Relaxed structures: Hg0.0625Zn0.9375Te/MgS on Hg0.1875Cd0.8125S(110)

Each layer is strained to the substrate's lattice, and an alloy is one quasirandom cell.

Bulk Hg0.0625Zn0.9375Te, strained in its (110) plane (Hg0.0625Zn0.9375Te), relaxed in r2SCAN+rVV10:
{"group": "Pmm2", "cell": {"a": 8.303, "b": 8.937, "c": 11.742}, "sites": [["Hg", "1b", 0, 0.5, 0.9907], ["Te", "2e", 0.2511, 0, 0.1297], ["Te", "2e", 0.2518, 0, 0.626], ["Te", "2f", 0.2493, 0.5, 0.6291], ["Te", "2f", 0.2604, 0.5, 0.1361], ["Te", "2g", 0, 0.2358, 0.8701], ["Te", "2g", 0, 0.2499, 0.3788], ["Te", "2h", 0.5, 0.2498, 0.3812], ["Te", "2h", 0.5, 0.2503, 0.879], ["Zn", "1a", 0, 0, 0.4962], ["Zn", "1a", 0, 0, 0.9999], ["Zn", "1b", 0, 0.5, 0.4961], ["Zn", "1c", 0.5, 0, 0.4952], ["Zn", "1c", 0.5, 0, 0.9963], ["Zn", "1d", 0.5, 0.5, 0.4981], ["Zn", "1d", 0.5, 0.5, 0.9967], ["Zn", "4i", 0.2518, 0.2485, 0.2488], ["Zn", "4i", 0.2537, 0.2484, 0.7438]]}

Bulk MgS, strained in its (110) plane (MgS), relaxed in r2SCAN+rVV10:
{"group": "Imm2", "cell": {"a": 3.87, "b": 4.151, "c": 5.871}, "sites": [["Mg", "2a", 0, 0, 0.2558], ["S", "2b", 0, 0.5, 0.4941]]}

A superlattice of the two layers (2 Hg, 32 Mg, 32 S, 32 Te and 30 Zn atoms), relaxed in r2SCAN:
128
Lattice="8.3028 0 0 0 11.742 0 0 0 33.3524" pbc="T T T"
Zn 4.151 6.035 1.041
Hg 0 0.214 1.089
Zn 4.151 0.181 1.052
Te 2.074 4.465 1.142
Te 6.228 4.465 1.142
Zn 0 6.041 1.062
Te 2.172 10.248 1.145
Te 6.131 10.248 1.145
Te 4.151 1.541 3.325
Te 0 7.418 3.328
Te 4.151 7.39 3.324
Te 0 1.654 3.448
Zn 2.112 3.145 3.401
Zn 6.19 3.145 3.401
Zn 2.091 8.954 3.41
Zn 6.212 8.954 3.41
Zn 0 0.148 5.578
Zn 4.151 0.167 5.571
Te 2.093 4.522 5.615
Te 6.21 4.522 5.616
Zn 0 6.041 5.57
Zn 4.151 6.065 5.57
Te 2.08 10.354 5.618
Te 6.223 10.354 5.618
Te 0 1.655 7.706
Te 4.151 1.547 7.817
Zn 2.108 3.133 7.838
Zn 6.195 3.133 7.838
Te 0 7.42 7.814
Te 4.151 7.402 7.815
Zn 2.086 8.95 7.84
Zn 6.216 8.95 7.84
Zn 4.151 0.161 10.045
Zn 0 6.037 10.045
Hg 0 0.246 10.078
Te 2.074 4.486 10.086
Te 6.229 4.486 10.086
Zn 4.151 6.031 10.053
Te 2.159 10.273 10.09
Te 6.144 10.273 10.09
Te 4.151 1.559 12.27
Te 0 7.426 12.277
Te 4.151 7.39 12.305
Te 0 1.669 12.441
Zn 2.11 3.146 12.355
Zn 6.193 3.146 12.355
Zn 2.093 8.949 12.351
Zn 6.21 8.949 12.351
Zn 4.152 0.182 14.491
Zn 0 6.054 14.497
Zn 4.151 6.072 14.547
Zn 0 0.172 14.559
Te 2.086 4.517 14.59
Te 6.217 4.517 14.59
Te 2.078 10.365 14.562
Te 6.225 10.365 14.562
Te 4.151 1.548 16.725
Te 0 7.426 16.728
Te 0 1.555 16.769
Zn 2.08 3.124 16.829
Zn 6.223 3.124 16.829
Te 4.151 7.442 16.758
Zn 2.07 9.002 16.826
Zn 6.232 9.001 16.826
S 2.077 4.345 18.841
S 6.226 4.345 18.841
S 2.075 10.216 18.842
S 6.228 10.216 18.842
Mg 0 5.688 18.892
Mg 4.151 5.687 18.904
Mg 0 11.555 18.915
Mg 4.151 11.558 18.895
Mg 2.076 2.761 20.742
Mg 6.227 2.761 20.742
Mg 2.076 8.63 20.741
Mg 6.227 8.63 20.741
S 0 1.38 20.8
S 4.151 1.376 20.792
S 0 7.247 20.79
S 4.151 7.248 20.797
S 2.076 4.303 22.68
S 6.226 4.303 22.68
Mg 0 5.705 22.716
Mg 4.151 5.704 22.718
S 2.076 10.171 22.679
S 6.227 10.171 22.679
Mg 0 11.573 22.713
Mg 4.151 11.576 22.718
S 0 1.372 24.629
S 4.151 1.369 24.647
Mg 2.076 2.774 24.618
Mg 6.227 2.774 24.618
S 0 7.24 24.645
S 4.151 7.24 24.642
Mg 2.077 8.642 24.618
Mg 6.226 8.642 24.618
S 2.077 4.305 26.551
S 6.226 4.305 26.551
Mg 0 5.708 26.581
Mg 4.151 5.709 26.576
S 2.076 10.175 26.55
S 6.227 10.175 26.55
Mg 0 11.576 26.552
Mg 4.151 11.58 26.584
S 0 1.362 28.474
S 4.151 1.358 28.531
Mg 2.074 2.764 28.478
Mg 6.228 2.764 28.478
S 0 7.237 28.522
S 4.151 7.247 28.507
Mg 2.074 8.643 28.48
Mg 6.229 8.643 28.48
S 2.086 4.323 30.39
S 6.217 4.323 30.39
Mg 4.151 5.7 30.436
S 2.074 10.171 30.416
S 6.229 10.171 30.416
Mg 0 11.565 30.416
Mg 0 5.688 30.461
Mg 4.151 11.559 30.477
S 0 1.5 32.198
Mg 2.091 2.768 32.288
Mg 6.212 2.768 32.288
Mg 2.079 8.583 32.294
Mg 6.224 8.583 32.294
S 4.151 1.397 32.389
S 0 7.247 32.384
S 4.151 7.237 32.364
